Relaxed point defects in Ga2InTe3 (C2/m)

Each is one defect in a periodic cell, named by the atoms that it adds and removes. Nearby atoms may have rearranged, and its site needn't be the most stable one. Unless it was free, the lattice is the bulk crystal's, which may come from another functional.

Cd in place of one In atom (CdGa16In7Te24, charge +1), relaxed in r2SCAN+rVV10:
48
Lattice="-8.9421 6.2318 -0.1385 -2.3892 4.1545 10.4336 8.9421 10.3863 0.1385" pbc="T T T"
Te -6.112 6.176 0.451
Te 2.836 4.138 0.575
Te 2.917 8.287 0.635
Te 2.922 12.439 0.639
In 0.962 6.273 0.935
In 1.004 10.357 0.929
In -7.809 8.273 1.038
In 0.95 14.43 0.953
Ga -5.389 6.207 3.083
Ga -5.365 10.329 3.065
Ga 3.602 8.273 3.209
Ga 3.598 12.414 3.219
Te -3.695 4.149 3.339
Te -3.674 8.257 3.319
Te -3.677 12.404 3.305
Te -9.066 8.291 3.518
Te 5.292 10.348 3.479
Te -0.021 6.222 3.612
Te -0.013 10.371 3.611
Te -0.042 14.49 3.634
Ga -7.476 10.394 4.282
Ga 1.497 8.315 4.427
Ga 1.5 12.444 4.447
Ga 1.438 16.579 4.442
Ga -3.86 4.206 6.008
Ga -3.833 8.298 5.996
Ga -3.896 12.473 5.957
Ga 5.043 10.38 6.119
Te -2.244 6.254 6.765
Te -2.37 10.42 6.772
Te -2.38 14.552 6.778
Te -7.66 10.395 6.931
Te 6.541 12.484 6.931
Te 1.247 8.345 7.061
Te 1.281 12.511 7.089
Te 1.273 16.67 7.096
Ga -5.946 8.342 7.225
Ga -6 12.512 7.177
Ga 2.943 10.416 7.344
Ga 2.975 14.585 7.384
Cd -3.619 6.266 9.169
In -3.401 10.441 9.435
In -3.389 14.561 9.458
In -3.42 18.694 9.461
Te -5.282 8.381 9.844
Te -5.313 12.494 9.753
Te -5.312 16.615 9.777
Te 3.662 14.54 9.998

Cd in place of one In atom (CdGa16In7Te24, atomic moments summing to 0.6 μB), relaxed in r2SCAN+rVV10:
48
Lattice="-8.9421 6.2318 -0.1385 -2.3892 4.1545 10.4336 8.9421 10.3863 0.1385" pbc="T T T"
Te -6.088 6.221 0.485
Te 2.868 4.103 0.617
Te 2.904 8.286 0.632
Te 2.909 12.448 0.634
In 0.916 2.048 0.929
In 0.999 6.213 0.929
In 1.004 10.364 0.931
In 0.982 14.5 0.937
Ga -5.373 6.204 3.066
Ga -5.371 10.314 3.06
Ga 3.601 8.272 3.207
Ga 3.605 12.428 3.21
Te -3.674 4.136 3.338
Te -3.664 8.259 3.336
Te -3.682 12.404 3.323
Te -9.011 8.288 3.501
Te 5.29 10.349 3.48
Te -0.011 6.213 3.606
Te -0.008 10.365 3.614
Te -0.015 14.509 3.626
Ga -7.473 10.362 4.283
Ga 1.496 8.298 4.43
Ga 1.503 12.451 4.436
Ga 1.466 16.618 4.435
Ga -3.863 4.205 6.001
Ga -3.86 8.288 5.998
Ga -3.899 12.467 5.971
Ga 5.046 10.393 6.124
Te -2.301 6.255 6.77
Te -2.384 10.411 6.785
Te -2.384 14.555 6.78
Te -7.677 10.41 6.932
Te 6.545 12.485 6.944
Te 1.249 8.343 7.069
Te 1.281 12.511 7.076
Te 1.267 16.663 7.087
Ga -5.967 8.343 7.234
Ga -6.004 12.499 7.195
Ga 2.941 10.418 7.345
Ga 2.977 14.596 7.378
Cd -3.473 6.262 9.35
In -3.406 10.4 9.463
In -3.392 14.561 9.461
In -3.428 18.727 9.476
Te -5.305 8.354 9.819
Te -5.3 12.486 9.768
Te -5.305 16.622 9.778
Te 3.632 14.554 9.962
